Relaxed surfaces of PaSnPt (F-43m)

Miller indices refer to the conventional cell with roughly a = 6.7 Å. A slab's termination, or an adsorbate's site, needn't be the most stable one. Unless it was free, the lattice is the bulk crystal's, which may come from another functional.

A (100) slab (6 Pa, 6 Pt and 6 Sn atoms, net moment 3.6 μB), relaxed in RPBE:
18
Lattice="6.7279 0 0 0 6.7279 0 0 0 25.5919" pbc="T T F"
Pt 1.682 5.046 8.323
Sn 3.483 0.116 9.298
Sn 6.609 3.248 9.298
Pa 6.693 0.044 9.534
Pa 3.399 3.32 9.534
Pt 1.682 1.682 11.13
Pt 5.046 5.046 11.113
Pa 3.376 0 12.796
Sn 6.72 0 12.796
Sn 3.372 3.364 12.796
Pa 6.716 3.364 12.796
Pt 5.046 1.682 14.479
Pt 1.682 5.046 14.462
Pa 3.399 3.408 16.058
Pa 6.693 6.684 16.058
Sn 6.609 3.48 16.294
Sn 3.483 6.612 16.294
Pt 1.682 1.682 17.269

A (100) slab with H added as an adsorbate (1 H, 6 Pa, 6 Pt and 6 Sn atoms, net moment 3 μB), relaxed in RPBE with the first 11 atoms held:
19
Lattice="6.7279 0 0 0 6.7279 0 0 0 25.5919" pbc="T T F"
Pt 1.682 5.046 7.073
Sn 3.483 0.116 8.048
Sn 6.609 3.248 8.048
Pa 6.693 0.044 8.284
Pa 3.399 3.32 8.284
Pt 1.682 1.682 9.88
Pt 5.046 5.046 9.863
Pa 3.376 0 11.546
Sn 6.72 0 11.546
Sn 3.372 3.364 11.546
Pa 6.716 3.364 11.546
Pt 5.039 1.684 13.236
Pt 1.682 5.038 13.22
Pa 3.404 3.412 14.817
Pa 6.658 6.651 14.877
Sn 6.645 3.449 14.995
Sn 3.448 6.647 14.995
Pt 1.646 1.648 16.052
H 0.503 0.503 16.97

A (100) slab with H added as an adsorbate (1 H, 6 Pa, 6 Pt and 6 Sn atoms, net moment 2.6 μB), relaxed in RPBE with the first 11 atoms held:
19
Lattice="6.7279 0 0 0 6.7279 0 0 0 25.5919" pbc="T T F"
Pt 1.682 5.046 7.073
Sn 3.483 0.116 8.048
Sn 6.609 3.248 8.048
Pa 6.693 0.044 8.284
Pa 3.399 3.32 8.284
Pt 1.682 1.682 9.88
Pt 5.046 5.046 9.863
Pa 3.376 0 11.546
Sn 6.72 0 11.546
Sn 3.372 3.364 11.546
Pa 6.716 3.364 11.546
Pt 5.045 1.682 13.235
Pt 1.682 5.045 13.219
Pa 3.379 3.387 14.842
Pa 6.716 6.707 14.843
Sn 6.63 3.461 14.978
Sn 3.464 6.629 14.978
Pt 1.687 1.683 16.101
H 1.69 1.691 17.743

A (100) slab with H added as an adsorbate (1 H, 6 Pa, 6 Pt and 6 Sn atoms, net moment 2.5 μB), relaxed in RPBE with the first 11 atoms held:
19
Lattice="6.7279 0 0 0 6.7279 0 0 0 25.5919" pbc="T T F"
Pt 1.682 5.046 7.073
Sn 3.483 0.116 8.048
Sn 6.609 3.248 8.048
Pa 6.693 0.044 8.284
Pa 3.399 3.32 8.284
Pt 1.682 1.682 9.88
Pt 5.046 5.046 9.863
Pa 3.376 0 11.546
Sn 6.72 0 11.546
Sn 3.372 3.364 11.546
Pa 6.716 3.364 11.546
Pt 5.047 1.681 13.237
Pt 1.682 5.047 13.22
H 5.044 5.045 13.978
Pa 3.501 3.507 14.782
Pa 6.589 6.581 14.78
Sn 6.667 3.423 15.042
Sn 3.424 6.67 15.044
Pt 1.684 1.685 15.995

A (100) slab with CO added as an adsorbate (1 C, 1 O, 6 Pa, 6 Pt and 6 Sn atoms, net moment 2.7 μB), relaxed in RPBE with the first 11 atoms held:
20
Lattice="6.7279 0 0 0 6.7279 0 0 0 25.5919" pbc="T T F"
Pt 1.682 5.046 7.073
Sn 3.483 0.116 8.048
Sn 6.609 3.248 8.048
Pa 6.693 0.044 8.284
Pa 3.399 3.32 8.284
Pt 1.682 1.682 9.88
Pt 5.046 5.046 9.863
Pa 3.376 0 11.546
Sn 6.72 0 11.546
Sn 3.372 3.364 11.546
Pa 6.716 3.364 11.546
Pt 5.062 1.671 13.238
Pt 1.671 5.065 13.219
Sn 3.309 0.037 14.862
Sn 0.035 3.322 14.866
Pa 3.57 3.581 14.939
Pa 6.609 6.605 15.001
C 4.965 5.01 16.015
Pt 1.744 1.75 16.111
O 5.722 5.76 16.814
